Relaxed point defects in Y2Si2O7 (P21/c)

Each is one defect in a periodic cell, named by the atoms that it adds and removes. Nearby atoms may have rearranged, and its site needn't be the most stable one. Unless it was free, the lattice is the bulk crystal's, which may come from another functional.

One interstitial Na atom (NaO56Si16Y16, charge -1), loosely relaxed in r2SCAN:
89
Lattice="-8.8136 0 -5.5542 0 -10.8518 0 -1.1763 0 11.1256" pbc="T T T"
O -8.437 -8.717 -4.099
Si -8.375 -4.196 -3.611
O -5.795 -10.312 -3.455
Y -6.229 -1.652 -3.356
O -6.158 -7.477 -2.997
O -7.384 -3.425 -2.581
Y -7.406 -9.222 -2.19
Si -5.071 -6.666 -2.107
O -7.813 -0.563 -2.038
O -5.119 -2.184 -1.457
O -3.987 -7.606 -1.352
O -8.623 -7.465 -1.212
O -5.908 -5.811 -1
Si -3.952 -1.223 -0.867
Si -8.728 -1.191 -0.842
O -1.328 -6.008 -0.692
Y -1.747 -3.799 -0.541
Y -6.483 -3.706 -0.521
O -6.35 -8.914 -0.223
O -1.78 -8.88 -0.176
O -4.696 -0.082 0.027
O -2.9 -1.945 0.113
O -7.751 -1.946 0.223
Y -7.024 -6.961 0.559
Y -3.054 -6.922 0.64
O -3.353 -4.706 0.58
Si -5.395 -9.715 0.826
Si -0.778 -9.679 0.82
O -8.137 -4.981 0.796
O -8.921 -8.687 1.395
O -4.266 -8.741 1.443
O -5.464 -3.294 1.355
O -0.704 -3.203 1.359
O -1.626 -10.368 2.043
O -6.313 -10.317 2.033
Si -4.424 -4.513 1.96
Si -8.98 -4.203 1.989
Y -2.235 -1.729 2.214
Y -6.756 -1.673 2.266
O -1.922 -7.461 2.578
O -6.812 -7.275 2.713
O -0.299 -5.403 2.762
O -3.309 -3.584 2.904
O -8 -3.421 3.001
Y -7.904 -9.208 3.308
Y -3.155 -9.182 3.34
O -5.452 -4.86 3.455
O -8.385 -0.534 3.517
Si -0.999 -6.607 3.61
O -3.745 -0.502 3.57
Si -5.742 -6.479 3.662
O -4.529 -7.507 4.076
O -1.063 -2.16 4.107
O -9.329 -7.634 4.188
O -5.756 -2.113 4.195
Si -9.24 -1.212 4.74
O -1.974 -5.95 4.755
Si -4.588 -1.181 4.798
Y -2.435 -3.783 4.917
Y -6.957 -3.903 4.98
O -6.509 -6.214 5.144
O -0.667 -10.765 5.424
O -7.09 -8.958 5.385
O -2.372 -8.727 5.457
O -8.235 -2.01 5.733
O -5.301 -0.03 5.705
O -3.562 -1.976 5.771
Y -8.285 -7.098 6.126
Y -3.917 -6.99 6.105
O -3.938 -4.779 6.231
O -8.708 -4.882 6.288
Si -6.107 -9.677 6.446
Si -1.327 -9.597 6.365
Na -1.009 -6.747 6.499
O -1.315 -3.269 6.886
O -6.032 -3.301 6.959
O -4.965 -8.685 7.051
Si -4.815 -4.223 7.483
O -2.154 -10.299 7.595
Y -2.664 -1.646 7.792
O -5.395 -5.662 8.049
O -2.627 -7.34 8.078
O -0.932 -5.393 8.396
O -3.865 -3.466 8.547
Y -3.757 -9.196 8.91
O -4.313 -0.52 9.022
Si -1.669 -6.629 9.201
O -1.587 -2.159 9.664
O -1.174 -0.001 11.11

One interstitial Na atom (NaO56Si16Y16, charge -3), loosely relaxed in r2SCAN:
89
Lattice="-8.8136 0 -5.5542 0 -10.8518 0 -1.1763 0 11.1256" pbc="T T T"
Y -7.674 -6.913 -4.767
O -7.586 -4.735 -4.535
O -8.534 -8.86 -4.018
Y -5.9 -1.483 -3.356
Si -8.409 -4.046 -3.166
O -6.184 -7.229 -2.879
O -7.167 -3.083 -2.582
Y -7.204 -9.152 -2.285
O -4.659 -5.103 -2.276
O -7.488 -0.414 -1.89
Si -5.204 -6.571 -1.766
O -8.706 -7.652 -1.436
O -5.013 -2.136 -1.377
O -3.974 -7.53 -1.322
Si -3.883 -1.155 -0.781
Si -8.406 -1.091 -0.729
Y -6.356 -3.773 -0.609
O -6.066 -6.046 -0.477
Y -1.65 -3.729 -0.441
O -6.498 -8.825 -0.19
O -1.799 -8.815 -0.174
O -4.637 -10.716 -0.111
O -9.191 -10.82 0.143
O -7.504 -1.978 0.293
O -2.925 -1.92 0.268
Y -7.776 -7.062 0.551
O -8.169 -4.774 0.628
O -3.332 -4.844 0.594
Si -0.889 -9.726 0.825
Si -5.455 -9.603 0.771
Y -2.832 -7.077 0.764
O -5.324 -3.273 1.425
O -8.998 -8.66 1.547
O -4.368 -8.634 1.454
O -0.695 -3.128 1.489
O -1.801 -10.444 1.946
O -0.84 -6.301 1.921
Si -4.135 -4.277 1.883
O -6.237 -10.35 1.988
Si -8.89 -4.212 1.992
Y -6.629 -1.653 2.434
Y -2.153 -1.661 2.368
O -4.781 -5.626 2.548
O -6.781 -7.342 2.581
O -9.553 -5.577 2.617
O -2.373 -7.892 2.858
O -3.132 -3.654 2.995
O -7.911 -3.475 3.029
Si -1.178 -6.947 3.394
Y -3.749 -9.444 3.523
Si -5.744 -6.537 3.526
O -8.332 -0.501 3.545
Y -7.728 -9.155 3.55
O -3.763 -0.803 3.69
O -0.778 -1.947 4.12
O -9.302 -7.612 4.252
O -4.706 -7.493 4.312
O -5.704 -2.334 4.368
O -1.859 -6.05 4.634
O -6.476 -5.558 4.573
O -5.789 -9.998 4.745
Na -4.522 -4.286 4.733
Si -9.278 -1.126 4.722
Y -1.502 -3.878 4.851
Si -4.441 -1.454 5.13
Y -7.358 -3.707 5.22
O -2.309 -9.025 5.402
O -7.268 -8.266 5.635
O -3.277 -2.625 5.558
O -8.294 -1.775 5.847
Y -3.376 -7.141 6.058
Si -6.123 -9.286 6.182
Si -1.271 -9.695 6.465
O -4.167 -5.268 6.726
O -4.823 -8.624 6.922
O -5.949 -3.334 6.954
O -1.236 -3.249 6.993
O -6.838 -10.152 7.401
Y -2.782 -1.724 7.633
O -2.154 -10.39 7.654
Si -4.91 -4.289 7.765
O -2.586 -7.473 8.133
O -3.827 -3.446 8.636
Y -3.829 -9.197 8.862
Si -1.574 -6.659 9.093
O -4.226 -0.538 9.092
O -1.528 -2.189 9.66
O -2.357 -5.874 10.275
O -1.31 -10.777 10.963

One interstitial Na atom (NaO56Si16Y16, charge -2, atomic moments summing to 0.7 μB), loosely relaxed in r2SCAN:
89
Lattice="-8.8136 0 -5.5542 0 -10.8518 0 -1.1763 0 11.1256" pbc="T T T"
O -7.614 -4.881 -4.792
O -8.477 -8.743 -4.071
Si -8.43 -4.158 -3.567
O -5.78 -10.308 -3.432
Y -6.256 -1.647 -3.332
O -6.141 -7.495 -3.035
O -7.427 -3.393 -2.551
Si -5.013 -6.681 -2.204
Y -7.396 -9.172 -2.12
O -7.839 -0.536 -2.032
O -3.975 -7.639 -1.403
O -5.142 -2.138 -1.45
O -8.691 -7.54 -1.345
O -5.781 -5.68 -1.205
Si -8.759 -1.21 -0.862
Si -3.96 -1.199 -0.876
O -1.301 -5.989 -0.782
Y -1.742 -3.794 -0.54
Y -6.452 -3.7 -0.462
O -1.784 -8.902 -0.182
O -6.349 -8.829 -0.188
O -4.646 -10.841 -0.021
O -0.052 -0.051 0.047
O -2.91 -1.934 0.094
O -7.783 -1.924 0.225
Y -3.014 -6.934 0.572
O -3.293 -4.696 0.621
Y -6.382 -6.676 0.732
Si -5.404 -9.677 0.815
Na -9.392 -6.876 0.802
O -8.039 -4.936 0.765
Si -0.817 -9.701 0.851
O -0.736 -3.157 1.365
O -5.379 -3.035 1.393
O -9.002 -8.88 1.487
O -4.309 -8.687 1.477
Si -4.51 -4.443 1.875
Si -8.951 -4.231 1.934
O -6.294 -10.325 2.02
O -1.708 -10.363 2.055
Y -2.329 -1.74 2.215
Y -6.818 -1.643 2.279
O -2.03 -7.391 2.573
O -6.755 -7.265 2.806
O -0.41 -5.323 2.825
O -3.347 -3.617 2.913
O -8.033 -3.432 3
Y -7.868 -9.185 3.296
Y -3.198 -9.158 3.358
O -5.476 -4.901 3.455
Si -1.045 -6.61 3.607
O -8.413 -0.495 3.568
O -3.791 -0.49 3.58
Si -5.793 -6.468 3.848
O -1.076 -2.185 4.058
O -9.297 -7.634 4.197
O -4.542 -7.452 4.2
O -5.806 -2.109 4.216
O -1.943 -6.004 4.849
Si -9.27 -1.211 4.764
Si -4.622 -1.188 4.805
Y -2.414 -3.821 4.871
Y -7.012 -3.882 4.989
O -6.615 -6.145 5.234
O -0.774 -10.846 5.408
O -7.097 -8.932 5.413
O -2.386 -8.777 5.448
O -8.261 -2.019 5.748
O -3.583 -2.003 5.745
O -5.327 -0.03 5.71
O -3.941 -4.752 6.149
Y -8.361 -7.103 6.166
Y -3.741 -6.985 6.188
Si -1.4 -9.692 6.376
Si -6.105 -9.659 6.465
O -1.308 -3.306 6.852
O -4.937 -8.684 7.039
O -6.07 -3.361 6.985
Si -4.81 -4.265 7.431
O -2.285 -10.397 7.554
Y -2.688 -1.714 7.765
O -5.258 -5.786 7.91
O -2.573 -7.439 8.08
O -0.884 -5.475 8.276
O -3.879 -3.528 8.529
Y -3.772 -9.248 8.901
O -4.312 -0.558 8.996
Si -1.623 -6.656 9.143
O -1.592 -2.164 9.653

One interstitial Na atom (NaO56Si16Y16, atomic moments summing to 0.6 μB), loosely relaxed in r2SCAN:
89
Lattice="-8.8136 0 -5.5542 0 -10.8518 0 -1.1763 0 11.1256" pbc="T T T"
O -8.411 -8.673 -4.165
Si -8.375 -4.19 -3.6
O -5.77 -10.3 -3.522
Y -6.181 -1.625 -3.329
O -6.149 -7.463 -3.05
O -7.383 -3.397 -2.593
Y -7.38 -9.202 -2.235
Si -5.054 -6.655 -2.169
O -7.777 -0.548 -2.042
O -3.982 -7.633 -1.445
O -5.108 -2.237 -1.445
O -8.621 -7.499 -1.283
O -5.876 -5.738 -1.101
Si -3.959 -1.279 -0.813
Si -8.685 -1.166 -0.835
O -1.387 -6.02 -0.732
Y -1.781 -3.842 -0.499
Y -6.54 -3.708 -0.547
O -6.328 -9.003 -0.249
O -1.781 -8.912 -0.217
O -0.023 -0.034 0.01
O -4.733 -0.194 0.111
O -2.933 -2.042 0.177
O -7.721 -1.911 0.242
Y -6.949 -7.004 0.487
Y -3.102 -7.09 0.575
Si -5.399 -9.77 0.849
Si -0.755 -9.65 0.799
O -8.081 -4.97 0.797
O -3.387 -4.867 0.833
O -5.433 -3.226 1.349
O -8.909 -8.742 1.4
O -0.712 -3.214 1.357
O -4.213 -8.871 1.472
Si -8.935 -4.227 2.001
Si -4.286 -4.178 2.006
O -6.334 -10.322 2.071
O -1.561 -10.298 2.07
Y -2.089 -1.615 2.219
Y -6.776 -1.637 2.284
O -1.978 -7.427 2.575
O -6.782 -7.35 2.656
O -0.303 -5.382 2.78
O -5.073 -5.269 2.949
O -7.933 -3.466 3.013
O -3.28 -3.364 2.989
Y -7.929 -9.222 3.299
Y -3.131 -9.203 3.379
O -8.414 -0.567 3.537
Si -5.734 -6.6 3.626
Si -1.004 -6.613 3.592
O -3.686 -0.526 3.563
O -4.567 -7.604 4.138
O -0.989 -2.166 4.104
O -9.332 -7.619 4.187
O -5.693 -2.189 4.173
O -1.948 -5.946 4.768
Si -9.261 -1.238 4.769
Si -4.547 -1.206 4.778
O -6.524 -6.025 4.95
Y -7.035 -3.813 5.039
Y -2.331 -3.752 4.968
O -7.051 -8.881 5.345
O -0.685 -10.771 5.394
O -2.347 -8.721 5.469
O -5.325 -0.031 5.602
O -8.237 -2.005 5.77
O -3.531 -1.961 5.796
Y -8.255 -7.077 6.084
Y -3.822 -6.986 6.111
O -3.928 -4.744 6.167
O -8.706 -4.871 6.294
Si -6.079 -9.663 6.379
Si -1.323 -9.622 6.366
Na -0.92 -6.788 6.483
O -1.261 -3.258 6.918
O -4.92 -8.7 6.988
O -6.015 -3.29 6.965
Si -4.793 -4.229 7.448
O -2.161 -10.337 7.585
Y -2.655 -1.671 7.832
O -5.358 -5.7 7.945
O -2.602 -7.362 8.052
O -0.921 -5.405 8.381
O -3.852 -3.518 8.556
Y -3.767 -9.229 8.858
O -4.303 -0.559 9.096
Si -1.678 -6.631 9.184
O -1.591 -2.226 9.719

One interstitial Na atom (NaO112Si32Y32, charge +1), relaxed in r2SCAN:
177
Lattice="-8.2255 0 -11.117 9.4017 -10.8518 -0.0086 -9.4017 -10.8518 0.0086" pbc="T T T"
O -12.935 -10.86 -11.1
O -11.171 -12.826 -10.91
O -6.487 -12.811 -10.891
O -1.767 -12.809 -10.899
O -6.475 -1.977 -10.89
Y -6.428 -17.904 -10.624
Y -1.726 -7.062 -10.594
Y -11.209 -7.043 -10.58
Y -6.465 -7.046 -10.617
O -11.614 -15.723 -10.375
O -6.908 -15.723 -10.371
O -6.933 -4.856 -10.386
O -11.607 -4.826 -10.407
Si -13.681 -9.64 -10.316
Si -8.972 -9.619 -10.334
Si -4.253 -9.619 -10.321
Si 0.443 -9.63 -10.331
O -8.921 -14.082 -9.751
O -7.814 -19.484 -9.733
O -13.623 -14.081 -9.735
O -4.226 -14.071 -9.739
O -12.536 -8.663 -9.705
O -3.094 -8.659 -9.703
O -7.816 -8.649 -9.735
O -8.922 -3.211 -9.725
Si -3.057 -15.044 -9.173
Si -12.47 -15.059 -9.146
Si -7.77 -15.054 -9.145
O -14.556 -10.285 -9.089
O -9.815 -10.289 -9.098
O -5.125 -10.276 -9.097
O -0.392 -10.286 -9.08
Si -7.775 -4.202 -9.139
Y -10.285 -12.48 -8.877
Y -5.578 -12.468 -8.863
Y -0.889 -12.475 -8.857
Y -5.579 -1.631 -8.854
O -5.578 -18.252 -8.553
O -10.268 -7.4 -8.568
O -5.612 -7.365 -8.572
O -0.8 -7.438 -8.567
O -3.763 -16.334 -8.46
O -3.812 -5.425 -8.358
O -8.519 -16.256 -8.331
O -8.522 -5.416 -8.346
O -11.469 -14.283 -8.134
O -6.764 -14.289 -8.125
O -2.071 -14.298 -8.124
O -6.759 -3.455 -8.115
Y -6.785 -20.069 -7.847
Y -11.432 -9.224 -7.825
Y -6.757 -9.21 -7.835
Y -2.006 -9.203 -7.8
Si -4.501 -17.497 -7.604
O -11.919 -11.414 -7.593
O -7.192 -11.4 -7.578
O -2.515 -11.387 -7.575
O 2.192 -11.41 -7.619
Si -9.262 -6.633 -7.551
Si -4.578 -6.627 -7.576
Si 0.144 -6.613 -7.537
O -3.38 -18.472 -6.961
O -4.517 -13.053 -6.961
O -9.211 -13.027 -6.98
O 0.178 -13.03 -6.958
O -3.449 -7.653 -7.004
O -8.111 -7.609 -6.947
O -4.516 -2.202 -6.947
O 1.31 -7.517 -6.827
Si -12.746 -12.093 -6.353
Si -8.065 -12.06 -6.36
Si -3.374 -12.067 -6.355
Si 1.323 -12.035 -6.379
O -0.83 -5.957 -6.386
O -5.296 -16.782 -6.35
O -0.711 -16.83 -6.32
O -5.342 -5.99 -6.265
Y -10.573 -14.617 -6.112
Y -5.894 -14.616 -6.088
Y -1.175 -14.638 -6.082
Y -5.9 -3.779 -6.067
O -5.785 -19.821 -5.843
O -10.564 -8.887 -5.779
O -5.879 -8.875 -5.784
O 0.552 -10.768 -5.673
O -1.186 -8.733 -5.694
O -8.805 -10.855 -5.55
O -4.144 -10.877 -5.544
O -4.049 -0.06 -5.492
O -7.08 -12.855 -5.336
O -2.365 -12.829 -5.337
O 2.321 -12.783 -5.337
O -2.332 -1.998 -5.347
Y -6.664 -17.964 -5.07
Y -2.311 -17.911 -5.053
Y -7.068 -7.065 -5.038
Y -2.701 -7.022 -5.049
O -2.781 -4.81 -4.852
O -7.555 -15.864 -4.761
O -2.785 -15.722 -4.813
Si -4.912 -9.676 -4.758
Si 4.59 -9.694 -4.764
Si -9.559 -9.646 -4.756
Si -0.146 -9.596 -4.774
O -7.511 -4.863 -4.817
Na 0.084 -6.71 -4.598
O -3.721 -19.494 -4.17
O -9.491 -14.105 -4.184
O -4.82 -14.107 -4.193
O -0.112 -14.075 -4.182
O -8.42 -8.654 -4.158
O 1.06 -8.648 -4.194
O -4.832 -3.254 -4.156
O -3.77 -8.703 -4.127
Si -3.657 -15.07 -3.59
Si 1.036 -15.059 -3.585
Si -3.651 -4.216 -3.599
Si -8.355 -15.072 -3.549
O -10.412 -10.305 -3.521
O -5.777 -10.321 -3.538
O -0.964 -10.282 -3.53
O 3.693 -10.293 -3.535
Y -6.177 -12.499 -3.292
Y -1.48 -12.484 -3.299
Y 3.228 -12.486 -3.294
Y -1.476 -1.644 -3.299
O -1.451 -18.26 -3.004
O -6.171 -7.429 -3.006
O 3.266 -7.419 -2.965
O -1.467 -7.324 -3.046
O -4.321 -5.571 -2.95
O -4.403 -16.3 -2.81
O 0.293 -16.28 -2.799
O 0.245 -5.385 -2.714
O -7.33 -14.319 -2.559
O -2.666 -14.295 -2.564
O 2.045 -14.299 -2.565
O -2.671 -3.471 -2.546
Y -2.631 -20.066 -2.261
Y -7.363 -9.229 -2.256
Y -2.605 -9.211 -2.262
Y 2.063 -9.221 -2.253
Si -0.447 -17.488 -1.988
O -7.797 -11.423 -2.027
O -3.107 -11.385 -2.034
O 1.61 -11.407 -2.037
O 6.303 -11.41 -2.048
Si -5.131 -6.665 -2.023
Si 4.275 -6.634 -1.959
Si -0.502 -6.62 -1.924
O 0.708 -18.458 -1.384
O -5.104 -13.039 -1.402
O -0.407 -13.036 -1.407
O 4.295 -13.034 -1.394
O -3.993 -7.637 -1.39
O 0.665 -7.617 -1.397
O 5.428 -7.607 -1.367
O -0.402 -2.186 -1.403
O -1.298 -16.83 -0.752
O 3.448 -16.792 -0.813
Si -8.653 -12.063 -0.787
Si -3.959 -12.057 -0.8
Si 0.74 -12.054 -0.806
Si 5.449 -12.053 -0.804
O -1.339 -5.985 -0.692
O 3.409 -5.966 -0.744
Y -6.465 -14.632 -0.501
Y -1.769 -14.642 -0.529
Y 2.924 -14.621 -0.518
Y -1.76 -3.772 -0.507
O -1.744 -19.73 -0.226
O -6.445 -8.865 -0.228
O -1.762 -8.847 -0.223
O 2.969 -8.846 -0.226
O -9.381 -10.837 0.006
O -0.01 -10.824 -0.037
O 4.709 -10.831 -0.015

One interstitial Fe atom (FeO56Si16Y16, charge +2, atomic moments summing to 3.9 μB), loosely relaxed in r2SCAN:
89
Lattice="-8.8136 0 -5.5542 0 -10.8518 0 -1.1763 0 11.1256" pbc="T T T"
O -8.796 -10.84 -5.54
O -8.422 -8.632 -4.119
Si -8.367 -4.183 -3.577
O -5.832 -10.308 -3.506
Y -6.191 -1.635 -3.307
O -6.168 -7.438 -2.962
O -7.359 -3.428 -2.561
Y -7.384 -9.246 -2.224
Si -5.06 -6.679 -2.054
O -7.798 -0.57 -2.032
O -3.937 -7.641 -1.385
O -5.12 -2.149 -1.394
O -8.683 -7.528 -1.235
O -5.819 -5.862 -0.852
O -1.295 -5.941 -0.809
Si -8.675 -1.179 -0.802
Si -3.946 -1.212 -0.789
Y -1.778 -3.768 -0.476
Y -6.477 -3.703 -0.537
O -6.375 -8.898 -0.234
O -1.717 -8.85 -0.224
O -4.617 -10.842 0.048
O -2.954 -1.993 0.227
O -7.708 -1.93 0.264
Y -2.906 -7.056 0.533
Y -7.244 -7.006 0.475
O -8.054 -4.887 0.68
Si -5.399 -9.658 0.827
Si -0.733 -9.631 0.811
O -3.379 -4.878 0.77
O -9.029 -8.58 1.381
O -4.29 -8.632 1.442
O -5.41 -3.218 1.37
O -0.707 -3.202 1.4
Si -8.91 -4.24 1.921
O -6.309 -10.294 2.032
O -1.605 -10.27 2.043
Si -4.263 -4.199 1.97
Y -6.775 -1.641 2.295
Y -2.093 -1.604 2.264
O -6.784 -7.383 2.599
O -2.008 -7.38 2.604
O -5.042 -5.422 2.739
O -0.3 -5.378 2.812
O -7.948 -3.548 3.013
O -3.269 -3.431 2.997
Y -7.915 -9.236 3.321
Y -3.186 -9.185 3.345
O -8.393 -0.563 3.54
Si -5.741 -6.627 3.575
Si -0.999 -6.602 3.592
O -3.714 -0.506 3.591
O -4.593 -7.627 4.141
O -9.29 -7.611 4.191
O -5.694 -2.218 4.176
O -1.024 -2.141 4.167
Si -9.25 -1.216 4.781
Si -4.57 -1.218 4.796
O -6.474 -6.017 4.917
O -1.872 -5.964 4.871
Y -2.366 -3.726 5.008
Y -7.06 -3.799 5.071
O -0.601 -10.73 5.444
O -7.048 -8.886 5.35
O -2.378 -8.699 5.486
O -5.375 -0.082 5.648
O -8.24 -2 5.78
O -3.541 -1.967 5.806
Y -8.232 -7.073 6.124
Y -4.106 -6.99 6.16
O -3.949 -4.775 6.226
O -8.711 -4.883 6.317
Si -6.121 -9.707 6.402
Si -1.362 -9.643 6.362
Fe -1.299 -6.956 6.426
O -1.283 -3.279 6.944
O -6.028 -3.295 6.997
O -4.972 -8.757 7.054
Si -4.813 -4.227 7.503
O -2.143 -10.336 7.603
Y -2.659 -1.683 7.847
O -2.599 -7.387 8.031
O -5.409 -5.683 8.044
O -0.856 -5.61 8.083
O -3.861 -3.509 8.591
Y -3.78 -9.277 8.891
Si -1.626 -6.651 9.147
O -4.265 -0.573 9.093
O -1.588 -2.193 9.736

One interstitial Fe atom (FeO56Si16Y16, charge +4, atomic moments summing to 2 μB), relaxed in r2SCAN:
89
Lattice="-8.8136 0 -5.5542 0 -10.8518 0 -1.1763 0 11.1256" pbc="T T T"
O -7.701 -5.044 -4.685
O -8.424 -8.751 -4.022
O -5.719 -10.313 -3.491
Si -8.447 -4.211 -3.463
Y -6.195 -1.603 -3.296
O -6.137 -7.477 -2.933
O -7.295 -3.48 -2.586
Y -7.294 -9.263 -2.131
O -7.76 -0.601 -2.059
Si -5.121 -6.686 -1.957
O -8.586 -7.557 -1.372
O -5.091 -2.216 -1.437
O -3.956 -7.611 -1.331
O -5.929 -5.918 -0.755
Si -8.64 -1.189 -0.82
Si -3.977 -1.194 -0.803
O -1.364 -5.939 -0.693
Y -6.46 -3.772 -0.517
Y -1.736 -3.741 -0.533
O -6.417 -8.815 -0.135
O -1.77 -8.784 -0.115
O -9.325 -10.795 -0.042
O -4.793 -0.049 0.035
O -7.681 -1.996 0.218
O -2.951 -1.936 0.214
Y -7.592 -7.038 0.571
Y -2.997 -6.97 0.605
O -8.295 -4.844 0.685
Si -0.791 -9.627 0.845
Si -5.425 -9.632 0.854
O -3.119 -4.641 0.904
O -8.963 -8.633 1.43
O -0.689 -3.182 1.415
O -4.269 -8.676 1.457
O -5.4 -3.299 1.471
Si -4.273 -4.333 1.968
Si -9.001 -4.182 2.012
O -1.633 -10.331 2.062
O -6.294 -10.239 2.108
O -4.812 -5.872 2.139
Y -6.78 -1.56 2.196
Y -2.078 -1.574 2.208
O -1.98 -7.4 2.593
O -6.898 -7.187 2.8
O -7.95 -3.34 2.898
O -9.599 -5.285 3.072
O -0.49 -5.192 3.109
Y -3.201 -9.188 3.315
Y -7.917 -9.153 3.364
Si -5.571 -6.536 3.425
O -3.65 -3.867 3.47
O -3.75 -0.59 3.494
O -8.329 -0.506 3.563
Si -1.021 -6.68 3.671
O -0.999 -2.144 4.118
O -4.593 -7.526 4.225
O -5.723 -2.292 4.225
O -9.307 -7.588 4.299
O -5.935 -5.184 4.412
Si -4.583 -1.167 4.736
Si -9.267 -1.112 4.749
O -1.867 -6.163 4.967
Y -1.806 -3.984 4.99
Y -7.706 -3.839 4.978
Fe -4.806 -3.748 4.972
O -2.33 -8.916 5.364
O -6.988 -8.824 5.421
O -3.689 -2.261 5.613
O -5.289 -0.05 5.632
O -8.295 -1.918 5.797
Y -3.481 -7.165 6.148
O -3.899 -4.817 6.214
Y -8.357 -7.253 6.266
Si -6.016 -9.635 6.443
Si -1.278 -9.636 6.377
O -5.919 -3.483 6.575
O -4.821 -8.727 7.038
O -1.392 -3.255 6.993
Si -4.827 -4.307 7.541
O -2.132 -10.333 7.594
Y -2.701 -1.618 7.831
O -2.568 -7.319 8.159
O -5.547 -5.56 8.204
O -3.919 -3.445 8.526
Y -3.723 -9.187 8.957
O -4.29 -0.528 9.097
Si -1.622 -6.584 9.251
O -1.542 -2.16 9.677
O -1.252 -10.79 11.075

One interstitial Fe atom (FeO56Si16Y16, atomic moments summing to 2 μB), loosely relaxed in r2SCAN:
89
Lattice="-8.8136 0 -5.5542 0 -10.8518 0 -1.1763 0 11.1256" pbc="T T T"
O -8.407 -8.666 -4.154
Si -8.349 -4.244 -3.584
O -5.747 -10.341 -3.544
Y -6.216 -1.658 -3.285
O -6.146 -7.433 -2.997
O -9.077 -5.496 -2.831
O -7.361 -3.489 -2.54
Y -7.335 -9.252 -2.264
Si -5.126 -6.649 -2.01
O -7.823 -0.573 -2.031
O -8.692 -7.666 -1.405
O -3.977 -7.618 -1.394
O -5.081 -2.196 -1.406
O -5.957 -5.956 -0.784
Si -8.664 -1.215 -0.777
Si -3.952 -1.22 -0.766
O -1.31 -5.971 -0.704
Y -6.434 -3.772 -0.499
Y -1.777 -3.782 -0.509
O -6.43 -8.932 -0.239
O -1.742 -8.86 -0.221
O -4.724 -0.078 0.097
O -2.938 -1.998 0.235
O -7.621 -1.942 0.234
Y -7.552 -7.066 0.481
Y -2.962 -7.064 0.524
Si -5.451 -9.667 0.822
Si -0.742 -9.645 0.794
O -3.396 -4.869 0.754
O -7.998 -4.808 0.792
O -8.983 -8.682 1.383
O -4.298 -8.676 1.389
O -0.693 -3.265 1.388
O -5.37 -3.214 1.406
O -1.599 -10.327 2.012
Si -4.241 -4.22 2.003
Si -8.926 -4.137 1.979
O -6.308 -10.281 2.076
Y -2.056 -1.676 2.296
Y -6.748 -1.632 2.286
O -2.038 -7.458 2.517
O -6.789 -7.41 2.551
O -5.017 -5.452 2.746
O -3.23 -3.492 3.039
O -7.92 -3.449 3.053
Y -7.955 -9.229 3.293
Y -3.219 -9.248 3.296
Si -5.761 -6.659 3.548
Si -1.012 -6.703 3.512
O -8.388 -0.572 3.532
O -3.676 -0.583 3.538
O -4.621 -7.67 4.104
O -9.289 -7.599 4.203
O -5.679 -2.207 4.183
O -0.979 -2.218 4.182
O -1.919 -6.033 4.718
O -6.568 -6.017 4.823
Si -9.24 -1.222 4.772
Si -4.532 -1.226 4.779
Y -7.022 -3.808 5.061
Y -2.326 -3.792 5.131
O -7.051 -8.893 5.344
O -2.39 -8.865 5.354
O -9.966 -10.831 5.545
O -0.63 -10.847 5.531
O -5.288 -0.004 5.551
O -8.24 -1.994 5.79
O -3.534 -1.966 5.821
Y -8.206 -7.074 6.103
Y -3.74 -7.066 6.052
O -4.085 -4.822 6.208
Si -1.35 -9.625 6.344
O -8.657 -4.88 6.305
Si -6.061 -9.677 6.362
Fe -1.35 -6.136 6.553
O -4.926 -8.708 7.003
O -6.015 -3.214 6.984
O -1.197 -3.053 6.996
Si -4.848 -4.205 7.515
O -2.184 -10.27 7.607
Y -2.655 -1.6 7.856
O -2.607 -7.341 8.111
O -5.544 -5.482 8.262
O -0.893 -5.391 8.356
O -3.813 -3.477 8.535
Y -3.783 -9.206 8.863
O -4.275 -0.519 9.149
Si -1.638 -6.627 9.207
O -1.598 -2.188 9.751
